Relaxed structures from a DFT study of interstitial H at the inversion domain boundary of the type IDB* on (10-10) in InN (P63mc)

They can include metastable forms and reference structures, such as a clean host or a free molecule. Learned potentials proposed many of the starting structures, and made any amorphous part.

A guest at one site (HIn144N144, charge +1), relaxed in r2SCAN:
289
Lattice="10.6427 0 0 0 11.4441 0 0 0 36.9844" pbc="T T T"
In 0.001 0.012 0.948
In 3.551 0.014 0.943
In 7.093 0.014 0.943
In 0.001 5.734 0.948
In 3.552 5.736 0.949
In 7.092 5.736 0.949
N 0.001 3.565 0.955
N 3.554 3.567 0.955
N 7.09 3.567 0.955
N 0.001 9.284 0.96
N 3.553 9.288 0.951
N 7.091 9.288 0.951
N 1.777 0.708 1.973
N 5.322 0.701 1.982
N 8.868 0.708 1.973
In 1.78 2.877 1.956
In 5.322 2.871 1.972
In 8.864 2.877 1.956
N 1.775 6.416 1.987
N 5.322 6.427 1.986
N 8.87 6.416 1.987
In 1.783 8.585 1.952
In 5.322 8.596 1.971
In 8.861 8.585 1.952
In 1.803 0.009 4.005
In 5.322 0.009 4.021
In 8.841 0.009 4.005
N 1.769 3.554 4.027
N 5.322 3.568 4.03
N 8.875 3.554 4.027
In 1.779 5.726 4.027
In 5.322 5.737 4.026
In 8.866 5.726 4.027
N 1.807 9.29 4.006
N 5.322 9.281 4.031
N 8.838 9.29 4.006
N 0.001 0.612 5.047
In 0.001 2.766 4.951
In 3.552 2.872 5.038
In 7.093 2.872 5.038
N 0.001 6.477 5.015
In 3.555 8.581 5.045
In 7.09 8.581 5.045
In 0.001 8.68 4.955
N 3.553 0.708 5.054
N 7.091 0.708 5.054
N 3.544 6.414 5.062
N 7.1 6.414 5.062
H 0 4.293 6.985
In 3.573 0.026 7.103
In 7.072 0.026 7.103
N 0.001 3.282 7.078
N 3.541 3.569 7.097
N 7.104 3.569 7.097
In 3.548 5.735 7.113
In 7.096 5.735 7.113
In 0.001 6.422 7.122
N 0.001 9.17 7.108
N 3.577 9.309 7.088
N 7.067 9.309 7.088
In 0.001 11.403 7.113
N 1.775 0.613 8.125
N 8.869 0.613 8.125
N 5.322 0.716 8.115
In 1.833 2.822 8.13
In 8.812 2.822 8.13
In 5.322 2.918 8.112
N 5.322 6.398 8.114
N 1.82 6.476 8.139
N 8.825 6.476 8.138
In 5.322 8.606 8.115
In 1.852 8.733 8.179
In 8.793 8.734 8.179
In 1.776 0.646 10.303
In 8.868 0.646 10.303
In 5.322 0.688 10.282
N 1.777 2.857 10.269
N 5.322 2.895 10.267
N 8.867 2.857 10.269
In 1.776 6.418 10.305
In 5.322 6.385 10.283
In 8.869 6.418 10.305
N 1.78 8.627 10.309
N 5.322 8.593 10.271
N 8.864 8.627 10.308
N 3.561 -0.001 11.287
N 7.084 -0.001 11.287
In 0.001 3.55 11.258
In 3.546 3.554 11.274
In 7.098 3.554 11.274
N 0.001 5.72 11.274
N 3.545 5.72 11.279
N 7.1 5.72 11.279
In 0.001 9.285 11.307
In 3.57 9.282 11.299
In 7.074 9.282 11.299
N 0.001 11.442 11.296
In 3.551 0.701 13.345
In 7.093 0.701 13.345
N 0.001 2.873 13.311
N 3.548 2.868 13.32
N 7.096 2.868 13.32
In 0.001 6.413 13.344
In 3.55 6.418 13.342
In 7.094 6.418 13.342
N 0.001 8.58 13.339
N 3.552 8.585 13.336
N 7.092 8.585 13.336
In 0.001 0.707 13.35
N 1.776 0.002 14.348
N 8.869 0.002 14.348
N 1.776 5.723 14.346
N 5.322 5.722 14.347
N 8.869 5.723 14.346
N 5.322 0.002 14.352
In 1.774 3.553 14.35
In 5.322 3.553 14.352
In 8.87 3.553 14.35
In 1.776 9.276 14.361
In 5.322 9.276 14.368
In 8.868 9.276 14.361
In 1.775 0.692 16.405
In 5.322 0.693 16.408
In 8.869 0.692 16.405
N 1.774 2.862 16.391
N 5.322 2.862 16.393
N 8.87 2.862 16.391
In 1.775 6.414 16.404
In 5.322 6.413 16.405
In 8.87 6.414 16.404
N 1.775 8.583 16.399
N 5.322 8.582 16.404
N 8.869 8.583 16.399
N 0.001 0 17.417
N 3.548 0 17.419
N 7.096 0 17.419
In 0.001 3.552 17.422
In 3.548 3.552 17.422
In 7.097 3.552 17.422
N 0.001 5.722 17.416
N 3.548 5.721 17.417
N 7.097 5.721 17.417
In 0.001 9.274 17.426
In 3.548 9.274 17.429
In 7.097 9.274 17.429
In 0.001 0.691 19.471
In 3.548 0.691 19.472
In 7.096 0.691 19.472
N 0.001 2.86 19.463
N 3.548 2.86 19.463
N 7.096 2.86 19.463
In 0.001 6.412 19.47
In 3.548 6.412 19.471
In 7.096 6.412 19.471
N 0.001 8.582 19.467
N 3.548 8.582 19.469
N 7.096 8.582 19.469
N 1.774 0 20.487
N 5.322 0 20.487
N 8.87 0 20.487
In 1.775 3.552 20.489
In 5.322 3.552 20.489
In 8.87 3.552 20.489
N 1.774 5.721 20.486
N 5.322 5.721 20.486
N 8.87 5.721 20.486
In 1.774 9.274 20.492
In 5.322 9.274 20.492
In 8.87 9.274 20.492
In 1.775 0.691 22.539
In 5.322 0.691 22.539
In 8.87 0.691 22.539
N 1.775 2.861 22.534
N 5.322 2.861 22.534
N 8.87 2.861 22.534
In 1.775 6.412 22.539
In 5.322 6.412 22.539
In 8.87 6.412 22.539
N 1.775 8.583 22.536
N 5.322 8.583 22.536
N 8.87 8.583 22.536
N 0.001 0.002 23.556
N 3.548 0.002 23.556
N 7.096 0.002 23.556
In 0.001 3.558 23.55
In 3.549 3.558 23.55
In 7.096 3.558 23.55
N 0.001 5.724 23.556
N 3.548 5.724 23.556
N 7.096 5.724 23.556
In 0.001 9.28 23.552
In 3.548 9.28 23.551
In 7.096 9.28 23.551
In 0.001 0.692 25.611
In 3.548 0.692 25.611
In 7.096 0.692 25.611
N 0.001 2.856 25.598
N 3.549 2.856 25.598
N 7.096 2.856 25.598
In 0.001 6.414 25.611
In 3.548 6.414 25.611
In 7.096 6.414 25.611
N 0.001 8.578 25.599
N 3.548 8.578 25.599
N 7.096 8.578 25.599
N 1.775 0.017 26.6
N 5.322 0.017 26.6
N 8.87 0.017 26.6
In 1.775 3.533 26.595
In 5.322 3.533 26.595
In 8.87 3.533 26.595
N 1.775 5.739 26.6
N 5.322 5.739 26.6
N 8.87 5.739 26.6
In 1.775 9.255 26.596
In 5.322 9.255 26.596
In 8.87 9.255 26.596
In 1.775 0.041 28.758
In 5.322 0.041 28.758
In 8.87 0.041 28.758
N 1.774 3.556 28.757
N 5.322 3.556 28.757
N 8.87 3.556 28.757
In 1.775 5.762 28.758
In 5.322 5.763 28.758
In 8.87 5.762 28.758
N 1.774 9.279 28.757
N 5.322 9.279 28.758
N 8.87 9.279 28.757
In 0.001 2.881 29.743
In 3.548 2.881 29.742
In 7.096 2.881 29.742
In 0.001 8.603 29.742
In 3.548 8.603 29.742
In 7.096 8.603 29.742
N 0.001 0.717 29.759
N 3.548 0.717 29.759
N 7.096 0.717 29.759
N 0.001 6.439 29.76
N 3.548 6.439 29.76
N 7.096 6.439 29.76
In 0.001 0.013 31.803
In 3.548 0.013 31.802
In 7.097 0.013 31.802
N 0.001 3.569 31.803
N 3.548 3.569 31.802
N 7.097 3.569 31.802
In 0.001 5.735 31.804
In 3.548 5.735 31.804
In 7.096 5.735 31.804
N 0.001 9.291 31.802
N 3.548 9.291 31.801
N 7.097 9.291 31.801
N 1.775 0.709 32.823
N 5.322 0.709 32.821
N 8.87 0.709 32.823
In 1.775 2.879 32.815
In 5.322 2.88 32.813
In 8.87 2.879 32.815
N 1.775 6.431 32.825
N 5.322 6.431 32.823
N 8.87 6.431 32.825
In 1.775 8.601 32.815
In 5.322 8.601 32.812
In 8.87 8.601 32.815
In 1.775 0.015 34.864
In 5.322 0.016 34.861
In 8.87 0.015 34.864
N 1.775 3.568 34.872
N 5.322 3.569 34.869
N 8.87 3.568 34.872
In 1.775 5.738 34.866
In 5.322 5.738 34.864
In 8.87 5.738 34.866
N 1.775 9.29 34.871
N 5.322 9.291 34.866
N 8.87 9.29 34.871
N 0.001 0.705 35.894
N 3.549 0.707 35.891
N 7.095 0.707 35.891
In 0.001 2.875 35.882
In 3.55 2.877 35.882
In 7.094 2.877 35.882
N 0.001 6.429 35.896
N 3.549 6.428 35.896
N 7.096 6.428 35.896
In 0.001 8.599 35.883
In 3.551 8.598 35.879
In 7.094 8.598 35.879

A guest at one site (HIn144N144, charge +1), relaxed in r2SCAN:
289
Lattice="10.6427 0 0 0 11.4441 0 0 0 36.9844" pbc="T T T"
N 3.58 9.288 0.946
N 7.065 9.288 0.946
In 3.573 0.009 0.951
In 7.072 0.009 0.951
N 0.001 3.253 0.961
N 3.541 3.547 0.966
N 7.105 3.547 0.966
H 0.001 4.27 0.956
In 3.55 5.717 0.961
In 7.095 5.717 0.961
In 0.001 6.432 0.965
N 0.001 9.139 0.962
In 0.001 11.387 0.964
N 1.777 0.617 1.996
N 8.868 0.617 1.996
N 5.323 0.708 1.999
In 1.836 2.781 2.03
In 8.81 2.781 2.03
In 5.323 2.875 1.998
N 5.323 6.402 1.989
N 1.82 6.475 2.019
N 8.825 6.474 2.019
In 5.323 8.572 1.999
In 1.86 8.681 2.047
In 8.786 8.681 2.047
N 1.778 3.551 4.034
N 5.323 3.562 4.041
N 8.868 3.551 4.034
N 5.323 9.278 4.039
In 1.778 0.013 4.084
In 5.323 0.009 4.051
In 8.867 0.013 4.084
In 1.775 5.723 4.056
In 5.323 5.731 4.052
In 8.87 5.723 4.056
N 1.781 9.292 4.085
N 8.864 9.292 4.085
N 0.001 0.708 5.076
N 3.556 0.706 5.073
N 7.089 0.706 5.073
In 0.001 2.871 5.072
In 3.556 2.872 5.078
In 7.089 2.872 5.078
N 0.001 6.412 5.061
N 3.547 6.417 5.067
N 7.098 6.417 5.067
In 0.001 8.579 5.082
In 3.561 8.583 5.089
In 7.084 8.583 5.089
In 0.001 0.019 7.143
In 3.552 0.021 7.14
In 7.093 0.021 7.14
N 0.001 3.578 7.108
N 3.549 3.578 7.114
N 7.097 3.578 7.114
In 0.001 5.742 7.138
In 3.549 5.742 7.138
In 7.096 5.742 7.138
N 0.001 9.297 7.114
N 3.552 9.3 7.12
N 7.093 9.3 7.12
N 1.776 0.697 8.117
N 5.323 0.7 8.121
N 8.869 0.697 8.117
In 1.774 2.903 8.121
In 5.323 2.905 8.125
In 8.871 2.903 8.121
N 1.775 6.421 8.115
N 5.323 6.42 8.118
N 8.87 6.421 8.115
In 1.776 8.628 8.124
In 5.323 8.627 8.132
In 8.87 8.628 8.124
In 1.775 0.679 10.286
In 5.323 0.679 10.289
In 8.87 0.679 10.286
N 1.775 2.885 10.272
N 5.323 2.886 10.276
N 8.871 2.885 10.272
In 1.775 6.4 10.285
In 5.323 6.398 10.288
In 8.87 6.4 10.285
N 1.775 8.606 10.275
N 5.323 8.604 10.281
N 8.87 8.606 10.275
N 0.001 0.001 11.276
N 3.548 0.001 11.277
N 7.097 0.001 11.277
In 0.001 3.559 11.27
In 3.548 3.559 11.271
In 7.097 3.559 11.271
N 0.001 5.723 11.276
N 3.548 5.722 11.277
N 7.097 5.722 11.277
In 0.001 9.281 11.271
In 3.548 9.281 11.273
In 7.097 9.281 11.273
In 0.001 0.702 13.332
In 3.549 0.702 13.333
In 7.097 0.702 13.333
N 0.001 2.869 13.318
N 3.548 2.869 13.319
N 7.097 2.869 13.319
In 0.001 6.424 13.332
In 3.548 6.424 13.332
In 7.097 6.424 13.332
N 0.001 8.591 13.319
N 3.548 8.591 13.321
N 7.097 8.591 13.321
N 1.775 0.005 14.341
N 5.323 0.005 14.341
N 8.87 0.005 14.341
In 1.775 3.557 14.344
In 5.323 3.557 14.344
In 8.87 3.557 14.344
N 1.775 5.727 14.341
N 5.323 5.727 14.341
N 8.87 5.727 14.341
In 1.775 9.279 14.345
In 5.323 9.279 14.345
In 8.871 9.279 14.345
In 1.775 0.696 16.393
In 5.323 0.696 16.393
In 8.87 0.696 16.393
N 1.775 2.866 16.389
N 5.323 2.866 16.389
N 8.87 2.866 16.389
In 1.775 6.418 16.393
In 5.323 6.418 16.393
In 8.87 6.418 16.393
N 1.775 8.587 16.389
N 5.323 8.587 16.389
N 8.87 8.587 16.389
N 0.001 0.004 17.411
N 3.549 0.004 17.411
N 7.096 0.004 17.411
In 0.001 3.556 17.412
In 3.549 3.556 17.412
In 7.096 3.556 17.412
N 0.001 5.726 17.411
N 3.549 5.726 17.411
N 7.096 5.726 17.411
In 0.001 9.278 17.413
In 3.549 9.278 17.412
In 7.096 9.278 17.412
In 0.001 0.695 19.459
In 3.549 0.695 19.459
In 7.096 0.695 19.459
N 0.001 2.865 19.459
N 3.549 2.865 19.459
N 7.096 2.865 19.459
In 0.001 6.417 19.459
In 3.549 6.417 19.459
In 7.096 6.417 19.459
N 0.001 8.587 19.459
N 3.549 8.587 19.459
N 7.096 8.587 19.459
N 1.775 0.005 20.48
N 5.323 0.005 20.48
N 8.87 0.005 20.48
In 1.775 3.557 20.478
In 5.323 3.557 20.478
In 8.87 3.557 20.478
N 1.775 5.727 20.481
N 5.323 5.727 20.481
N 8.87 5.727 20.481
In 1.775 9.279 20.478
In 5.323 9.279 20.478
In 8.87 9.279 20.478
In 1.775 0.696 22.527
In 5.323 0.696 22.527
In 8.87 0.696 22.527
N 1.775 2.866 22.529
N 5.323 2.866 22.529
N 8.87 2.866 22.529
In 1.775 6.418 22.528
In 5.323 6.418 22.528
In 8.87 6.418 22.528
N 1.775 8.588 22.528
N 5.323 8.588 22.528
N 8.87 8.588 22.528
N 0.001 0.008 23.55
N 3.549 0.008 23.549
N 7.097 0.008 23.549
In 0.001 3.564 23.54
In 3.549 3.564 23.539
In 7.096 3.564 23.539
In 0.001 9.285 23.539
In 3.548 9.286 23.538
In 7.097 9.286 23.538
N 0.001 5.73 23.551
N 3.549 5.73 23.551
N 7.096 5.73 23.551
In 0.001 0.698 25.6
In 3.548 0.699 25.599
In 7.097 0.699 25.599
N 0.001 2.862 25.594
N 3.548 2.863 25.593
N 7.097 2.863 25.593
In 0.001 6.42 25.602
In 3.548 6.42 25.601
In 7.097 6.42 25.601
N 0.001 8.584 25.592
N 3.548 8.584 25.591
N 7.097 8.584 25.591
N 1.775 0.024 26.595
N 5.323 0.024 26.592
N 8.87 0.024 26.595
In 1.775 3.54 26.586
In 5.323 3.54 26.584
In 8.87 3.54 26.586
N 1.775 5.746 26.597
N 5.323 5.746 26.596
N 8.87 5.746 26.597
In 1.775 9.262 26.583
In 5.323 9.262 26.579
In 8.87 9.262 26.583
In 1.775 0.044 28.748
In 5.323 0.044 28.744
In 8.87 0.044 28.748
In 5.323 5.765 28.749
N 5.323 9.281 28.745
N 1.775 3.559 28.753
N 5.323 3.559 28.751
N 8.87 3.559 28.753
In 1.775 5.765 28.751
In 8.87 5.765 28.751
N 1.775 9.281 28.75
N 8.87 9.281 28.75
In 0.001 2.88 29.732
In 3.55 2.882 29.731
In 7.095 2.882 29.731
In 0.001 8.604 29.729
In 3.551 8.603 29.725
In 7.094 8.603 29.725
N 0.001 0.715 29.757
N 3.55 0.718 29.753
N 7.095 0.718 29.753
N 0.001 6.44 29.759
N 3.549 6.438 29.758
N 7.096 6.438 29.758
In 0.001 0.007 31.796
In 3.551 0.009 31.79
In 7.094 0.009 31.79
N 0.001 3.564 31.799
N 3.554 3.564 31.799
N 7.092 3.564 31.799
In 0.001 5.729 31.796
In 3.552 5.73 31.796
In 7.093 5.73 31.796
N 0.001 9.283 31.8
N 3.554 9.286 31.79
N 7.091 9.286 31.79
N 1.777 0.707 32.815
N 5.323 0.7 32.822
N 8.869 0.707 32.815
In 1.779 2.876 32.8
In 5.323 2.871 32.814
In 8.866 2.876 32.8
N 1.776 6.416 32.827
N 5.323 6.425 32.827
N 8.869 6.416 32.827
In 1.784 8.586 32.789
In 5.323 8.595 32.807
In 8.861 8.586 32.789
In 1.801 0.008 34.847
In 8.844 0.008 34.847
N 1.809 9.288 34.844
N 8.837 9.288 34.844
In 5.323 0.003 34.86
N 1.769 3.547 34.873
N 8.876 3.547 34.873
N 5.323 3.56 34.874
In 1.781 5.718 34.865
In 5.323 5.728 34.865
In 8.865 5.718 34.865
N 5.323 9.275 34.868
In 0.001 2.78 35.819
N 0.001 6.473 35.849
In 0.001 8.679 35.789
N 0.001 0.616 35.894
N 3.555 0.701 35.896
N 7.09 0.701 35.896
In 3.552 2.868 35.891
In 7.093 2.868 35.891
N 3.545 6.408 35.904
N 7.101 6.408 35.904
In 3.556 8.578 35.887
In 7.089 8.578 35.887

A guest at one site (HIn144N144, charge +1), relaxed in r2SCAN:
289
Lattice="10.6427 0 0 0 11.4441 0 0 0 36.9844" pbc="T T T"
In 0 5.752 0.949
In 3.551 5.751 0.945
In 7.092 5.751 0.945
In 0 0.027 0.959
In 3.545 0.026 0.957
In 7.097 0.026 0.957
N 0 3.58 0.974
N 3.543 3.579 0.968
N 7.099 3.579 0.968
N 0 9.301 0.962
N 3.547 9.301 0.96
N 7.095 9.301 0.96
N 1.771 0.72 1.999
N 5.321 0.713 1.986
N 8.871 0.72 1.999
In 1.775 2.886 1.976
In 5.321 2.881 1.967
In 8.868 2.886 1.976
N 1.777 6.439 1.975
N 5.321 6.437 1.981
N 8.866 6.439 1.975
In 1.775 8.611 1.971
In 5.321 8.607 1.971
In 8.867 8.611 1.971
In 1.781 0.026 4.039
In 5.321 0.013 4.023
In 8.862 0.026 4.039
N 5.321 3.576 4.019
In 5.321 5.748 4.022
In 1.791 5.758 4.011
In 8.851 5.758 4.011
N 1.779 9.305 4.03
N 5.321 9.289 4.029
N 8.864 9.305 4.03
N 1.772 3.581 4.064
N 8.87 3.581 4.064
In 0 2.865 4.981
In 3.567 2.865 5.037
In 7.075 2.865 5.037
N 0 6.449 4.997
In 0 8.625 5.025
In 3.55 8.594 5.043
In 7.092 8.594 5.043
N 0 0.733 5.097
N 3.553 0.703 5.064
N 7.09 0.703 5.064
N 3.549 6.427 5.055
N 7.093 6.427 5.055
In 0 5.912 7.046
N 3.572 3.576 7.078
N 7.071 3.576 7.078
In 3.547 5.744 7.111
In 7.096 5.744 7.111
N 0 9.27 7.097
N 3.557 9.275 7.097
N 7.085 9.275 7.097
In 0 11.432 7.136
In 3.571 11.429 7.108
In 7.072 11.429 7.109
N 0 3.643 7.336
N 1.788 0.629 8.12
N 8.854 0.629 8.12
N 5.321 0.691 8.112
In 1.908 2.793 8.114
In 8.735 2.794 8.114
In 5.321 2.896 8.114
N 1.774 6.419 8.098
N 5.321 6.39 8.111
N 8.869 6.419 8.098
In 1.787 8.634 8.118
In 5.321 8.595 8.113
In 8.856 8.634 8.118
H 0 4.039 8.291
In 1.775 0.637 10.301
In 8.868 0.637 10.301
In 5.321 0.66 10.281
N 1.781 2.849 10.257
N 8.862 2.849 10.257
N 5.322 2.869 10.265
In 1.773 6.386 10.272
In 5.322 6.373 10.279
In 8.87 6.386 10.272
N 1.776 8.592 10.268
N 5.322 8.579 10.266
N 8.867 8.592 10.268
In 0 3.526 11.26
In 3.547 3.538 11.273
In 7.096 3.538 11.273
N 0 5.693 11.256
N 3.542 5.702 11.266
N 7.101 5.702 11.266
In 0 9.252 11.273
In 3.554 9.256 11.271
In 7.089 9.256 11.271
N 0 11.416 11.282
N 3.555 11.421 11.278
N 7.088 11.421 11.278
In 0 0.68 13.34
In 3.55 0.68 13.337
In 7.093 0.68 13.337
N 0 2.848 13.306
N 3.548 2.847 13.316
N 7.095 2.847 13.316
In 0 6.396 13.323
In 3.547 6.403 13.328
In 7.096 6.403 13.328
N 0 8.564 13.316
N 3.548 8.569 13.317
N 7.095 8.569 13.317
In 1.774 3.536 14.343
In 5.322 3.537 14.346
In 8.87 3.536 14.343
N 1.773 5.706 14.335
N 5.322 5.707 14.334
N 8.87 5.706 14.335
In 1.774 9.256 14.345
In 5.322 9.257 14.347
In 8.869 9.256 14.345
N 1.775 11.428 14.341
N 5.322 11.428 14.344
N 8.868 11.428 14.341
In 1.775 0.677 16.397
In 5.322 0.678 16.399
In 8.869 0.677 16.397
N 1.773 2.847 16.385
N 5.322 2.848 16.387
N 8.87 2.847 16.385
In 1.773 6.399 16.392
In 5.322 6.399 16.393
In 8.87 6.399 16.392
N 1.774 8.569 16.387
N 5.322 8.569 16.389
N 8.869 8.569 16.387
In 0 3.539 17.415
In 3.547 3.539 17.415
In 7.096 3.539 17.415
N 0 5.709 17.409
N 3.547 5.709 17.408
N 7.096 5.709 17.408
In 0 9.26 17.416
In 3.548 9.26 17.416
In 7.096 9.26 17.416
N 0 11.43 17.411
N 3.548 11.43 17.412
N 7.096 11.43 17.412
In 0.001 0.68 19.464
In 3.548 0.68 19.465
In 7.096 0.68 19.465
N 0.001 2.85 19.459
N 3.548 2.85 19.458
N 7.096 2.85 19.458
In 0.001 6.402 19.462
In 3.548 6.402 19.462
In 7.096 6.402 19.462
N 0.001 8.572 19.459
N 3.548 8.572 19.46
N 7.096 8.572 19.46
In 1.774 3.543 20.484
In 5.322 3.543 20.483
In 8.87 3.543 20.484
N 1.774 5.713 20.481
N 5.322 5.713 20.48
N 8.869 5.713 20.481
In 1.774 9.265 20.485
In 5.322 9.265 20.484
In 8.87 9.265 20.485
N 1.774 11.435 20.483
N 5.322 11.435 20.483
N 8.87 11.435 20.483
In 1.774 0.685 22.534
In 5.322 0.685 22.534
In 8.87 0.685 22.534
N 1.774 2.855 22.531
N 5.322 2.856 22.531
N 8.869 2.855 22.531
In 1.774 6.407 22.533
In 5.322 6.406 22.532
In 8.869 6.407 22.533
N 1.774 8.577 22.531
N 5.322 8.577 22.531
N 8.869 8.577 22.531
In 0.001 3.553 23.547
In 3.548 3.553 23.547
In 7.096 3.553 23.547
In 0.001 9.275 23.547
In 3.548 9.275 23.547
In 7.096 9.275 23.547
N 0.001 5.72 23.552
N 3.548 5.72 23.552
N 7.096 5.72 23.552
N 0.001 11.442 23.554
N 3.548 11.442 23.554
N 7.096 11.442 23.554
In 0 0.691 25.609
In 3.548 0.691 25.608
In 7.096 0.691 25.608
N 0 2.855 25.598
N 3.548 2.855 25.598
N 7.095 2.855 25.598
In 0 6.413 25.607
In 3.548 6.413 25.607
In 7.096 6.413 25.607
N 0 8.577 25.598
N 3.548 8.577 25.598
N 7.096 8.577 25.598
N 1.774 0.018 26.6
N 5.322 0.018 26.6
N 8.869 0.018 26.6
In 1.774 3.533 26.595
In 5.322 3.533 26.595
In 8.869 3.533 26.595
N 1.774 5.739 26.598
N 5.322 5.739 26.599
N 8.869 5.739 26.598
In 1.774 9.256 26.595
In 5.322 9.256 26.595
In 8.869 9.256 26.595
In 1.774 0.044 28.758
In 5.322 0.044 28.758
In 8.869 0.044 28.758
N 1.774 3.56 28.759
N 5.322 3.56 28.759
N 8.869 3.56 28.759
In 1.774 5.766 28.756
In 5.322 5.766 28.756
In 8.869 5.766 28.756
N 1.774 9.282 28.758
N 5.322 9.282 28.758
N 8.869 9.282 28.758
In 0 2.885 29.744
In 3.548 2.885 29.745
In 7.095 2.885 29.745
In 0 8.607 29.743
In 3.548 8.607 29.744
In 7.095 8.607 29.744
N 0 0.721 29.761
N 3.548 0.721 29.762
N 7.095 0.721 29.762
N 0 6.443 29.759
N 3.548 6.443 29.759
N 7.095 6.443 29.759
In 0 0.02 31.806
In 3.548 0.02 31.807
In 7.095 0.02 31.807
N 0 3.575 31.805
N 3.548 3.575 31.807
N 7.095 3.575 31.807
In 0 5.742 31.803
In 3.547 5.742 31.803
In 7.095 5.742 31.803
N 0 9.297 31.804
N 3.547 9.298 31.804
N 7.095 9.298 31.804
N 1.773 0.717 32.829
N 5.321 0.717 32.83
N 8.869 0.717 32.829
In 1.773 2.887 32.82
In 5.321 2.887 32.821
In 8.87 2.887 32.82
N 1.774 6.439 32.825
N 5.321 6.439 32.824
N 8.869 6.439 32.825
In 1.774 8.61 32.818
In 5.321 8.61 32.818
In 8.869 8.61 32.818
In 1.773 0.026 34.87
In 5.321 0.027 34.872
In 8.87 0.026 34.87
N 1.772 3.578 34.879
N 5.321 3.577 34.881
N 8.871 3.578 34.879
In 1.773 5.749 34.865
In 5.321 5.748 34.864
In 8.869 5.749 34.865
N 1.773 9.301 34.875
N 5.321 9.301 34.874
N 8.869 9.301 34.875
N 0 0.718 35.905
N 3.546 0.718 35.903
N 7.097 0.718 35.903
In 0 2.888 35.894
In 3.545 2.887 35.89
In 7.097 2.887 35.89
N 0 6.44 35.896
N 3.548 6.44 35.893
N 7.095 6.44 35.893
In 0 8.611 35.888
In 3.548 8.611 35.886
In 7.095 8.611 35.886
